Relaxed crystal structures

NaTlRe2O8 (I-4), relaxed in r2SCAN:
{"group": "I-4", "cell": {"a": 5.661, "c": 12.223}, "sites": [["Na", "2a", 0, 0, 0], ["Tl", "2c", 0, 0.5, 0.25], ["Re", "2b", 0, 0, 0.5], ["Re", "2d", 0, 0.5, 0.75], ["O", "8g", 0.1099, 0.2745, 0.8315], ["O", "8g", 0.1416, 0.7901, 0.4206]]}

NaLu2TaO4F4 (I-4), relaxed in r2SCAN:
{"group": "I-4", "cell": {"a": 5.244, "c": 10.811}, "sites": [["Lu", "2a", 0, 0, 0], ["Lu", "2c", 0, 0.5, 0.25], ["Na", "2b", 0, 0, 0.5], ["Ta", "2d", 0, 0.5, 0.75], ["O", "8g", 0.1815, 0.2578, 0.8416], ["F", "8g", 0.1922, 0.7019, 0.4036]]}

NaLuTaReO8 (I-4), relaxed in r2SCAN:
{"group": "I-4", "cell": {"a": 5.118, "c": 11.331}, "sites": [["Na", "2a", 0, 0, 0], ["Lu", "2c", 0, 0.5, 0.25], ["Re", "2b", 0, 0, 0.5], ["Ta", "2d", 0, 0.5, 0.75], ["O", "8g", 0.19, 0.2471, 0.8322], ["O", "8g", 0.1641, 0.7673, 0.4161]]}

NaLuHf2O4F4 (I-42m), relaxed in r2SCAN:
{"group": "I-42m", "cell": {"a": 5.108, "c": 10.773}, "sites": [["Na", "2a", 0, 0, 0], ["Lu", "2b", 0, 0, 0.5], ["Hf", "4d", 0, 0.5, 0.25], ["O", "8i", 0.2268, 0.2268, 0.3397], ["F", "8i", 0.2424, 0.2424, 0.1035]]}

CaLu2HfO4F4 (I-4), relaxed in r2SCAN:
{"group": "I-4", "cell": {"a": 5.29, "c": 10.714}, "sites": [["Lu", "2a", 0, 0, 0], ["Lu", "2c", 0, 0.5, 0.25], ["Ca", "2b", 0, 0, 0.5], ["Hf", "2d", 0, 0.5, 0.75], ["O", "8g", 0.2082, 0.2604, 0.853], ["F", "8g", 0.2174, 0.7193, 0.3929]]}

NaLu2TaO4F4 (I-42m), relaxed in r2SCAN:
{"group": "I-42m", "cell": {"a": 5.286, "c": 10.512}, "sites": [["Na", "2a", 0, 0, 0], ["Lu", "4d", 0, 0.5, 0.25], ["Ta", "2b", 0, 0, 0.5], ["O", "8i", 0.1994, 0.1994, 0.3908], ["F", "8i", 0.211, 0.211, 0.1462]]}

NaLuW2O8 (P-3m1), relaxed in r2SCAN:
{"group": "P-3m1", "cell": {"a": 5.889, "c": 6.567}, "sites": [["Na", "1a", 0, 0, 0], ["Lu", "1b", 0, 0, 0.5], ["W", "2d", "1/3", "2/3", 0.2039], ["O", "2d", "1/3", "2/3", 0.9401], ["O", "6i", 0.1663, 0.8337, 0.289]]}

NaLuW2O8 (P2), relaxed in r2SCAN:
{"group": "P2", "cell": {"a": 5.033, "b": 5.84, "c": 5.073, "beta": 91.85}, "sites": [["Lu", "1c", 0.5, 0.698, 0], ["Na", "1d", 0.5, 0.3108, 0.5], ["W", "1a", 0, 0.2016, 0], ["W", "1b", 0, 0.8447, 0.5], ["O", "2e", 0.2168, 0.9134, 0.2011], ["O", "2e", 0.1894, 0.1096, 0.705], ["O", "2e", 0.2452, 0.3957, 0.1271], ["O", "2e", 0.2414, 0.6524, 0.6434]]}
